Relaxed structures: Y4Ir3Au

Hydrostatic pressure was applied to Y4Ir3Au. The atoms and the lattice relaxed at each pressure.

Y4Ir3Au (P4/mmm), relaxed in PBEsol (VASP):
{"group": "P4/mmm", "cell": {"a": 3.367, "c": 14.189}, "sites": [["Au", "1d", 0.5, 0.5, 0.5], ["Ir", "1c", 0.5, 0.5, 0], ["Ir", "2h", 0.5, 0.5, 0.2443], ["Y", "2g", 0, 0, 0.1205], ["Y", "2g", 0, 0, 0.3621]]}

Y4Ir3Au (P4/mmm), relaxed in r2SCAN-L (VASP):
{"group": "P4/mmm", "cell": {"a": 3.412, "c": 14.36}, "sites": [["Au", "1d", 0.5, 0.5, 0.5], ["Ir", "1c", 0.5, 0.5, 0], ["Ir", "2h", 0.5, 0.5, 0.2446], ["Y", "2g", 0, 0, 0.1204], ["Y", "2g", 0, 0, 0.3614]]}

Y4Ir3Au (P4/mmm), at 1.5 GPa, relaxed in r2SCAN (VASP):
{"group": "P4/mmm", "cell": {"a": 3.384, "c": 14.312}, "sites": [["Au", "1d", 0.5, 0.5, 0.5], ["Ir", "1c", 0.5, 0.5, 0], ["Ir", "2h", 0.5, 0.5, 0.2445], ["Y", "2g", 0, 0, 0.1205], ["Y", "2g", 0, 0, 0.362]]}

Y4Ir3Au (P4/mmm), at 1.5 GPa, relaxed in PBEsol (VASP):
{"group": "P4/mmm", "cell": {"a": 3.354, "c": 14.132}, "sites": [["Au", "1d", 0.5, 0.5, 0.5], ["Ir", "1c", 0.5, 0.5, 0], ["Ir", "2h", 0.5, 0.5, 0.2444], ["Y", "2g", 0, 0, 0.1207], ["Y", "2g", 0, 0, 0.3625]]}

Y4Ir3Au (P4/mmm), at 1.5 GPa, relaxed in r2SCAN-L (VASP):
{"group": "P4/mmm", "cell": {"a": 3.398, "c": 14.297}, "sites": [["Au", "1d", 0.5, 0.5, 0.5], ["Ir", "1c", 0.5, 0.5, 0], ["Ir", "2h", 0.5, 0.5, 0.2447], ["Y", "2g", 0, 0, 0.1205], ["Y", "2g", 0, 0, 0.3619]]}

Y4Ir3Au (P4/mmm), at 3 GPa, relaxed in r2SCAN (VASP):
{"group": "P4/mmm", "cell": {"a": 3.371, "c": 14.256}, "sites": [["Au", "1d", 0.5, 0.5, 0.5], ["Ir", "1c", 0.5, 0.5, 0], ["Ir", "2h", 0.5, 0.5, 0.2446], ["Y", "2g", 0, 0, 0.1206], ["Y", "2g", 0, 0, 0.3624]]}

Y4Ir3Au (P4/mmm), at 3 GPa, relaxed in PBEsol (VASP):
{"group": "P4/mmm", "cell": {"a": 3.342, "c": 14.08}, "sites": [["Au", "1d", 0.5, 0.5, 0.5], ["Ir", "1c", 0.5, 0.5, 0], ["Ir", "2h", 0.5, 0.5, 0.2445], ["Y", "2g", 0, 0, 0.1208], ["Y", "2g", 0, 0, 0.3628]]}

Y4Ir3Au (P4/mmm), at 3 GPa, relaxed in r2SCAN-L (VASP):
{"group": "P4/mmm", "cell": {"a": 3.385, "c": 14.237}, "sites": [["Au", "1d", 0.5, 0.5, 0.5], ["Ir", "1c", 0.5, 0.5, 0], ["Ir", "2h", 0.5, 0.5, 0.2448], ["Y", "2g", 0, 0, 0.1206], ["Y", "2g", 0, 0, 0.3623]]}

Y4Ir3Au (P4/mmm), at 6 GPa, relaxed in r2SCAN (VASP):
{"group": "P4/mmm", "cell": {"a": 3.348, "c": 14.153}, "sites": [["Au", "1d", 0.5, 0.5, 0.5], ["Ir", "1c", 0.5, 0.5, 0], ["Ir", "2h", 0.5, 0.5, 0.2448], ["Y", "2g", 0, 0, 0.1208], ["Y", "2g", 0, 0, 0.363]]}

Y4Ir3Au (P4/mmm), at 6 GPa, relaxed in PBEsol (VASP):
{"group": "P4/mmm", "cell": {"a": 3.32, "c": 13.984}, "sites": [["Au", "1d", 0.5, 0.5, 0.5], ["Ir", "1c", 0.5, 0.5, 0], ["Ir", "2h", 0.5, 0.5, 0.2447], ["Y", "2g", 0, 0, 0.121], ["Y", "2g", 0, 0, 0.3634]]}

Y4Ir3Au (P4/mmm), at 6 GPa, relaxed in r2SCAN-L (VASP):
{"group": "P4/mmm", "cell": {"a": 3.362, "c": 14.126}, "sites": [["Au", "1d", 0.5, 0.5, 0.5], ["Ir", "1c", 0.5, 0.5, 0], ["Ir", "2h", 0.5, 0.5, 0.245], ["Y", "2g", 0, 0, 0.1209], ["Y", "2g", 0, 0, 0.363]]}
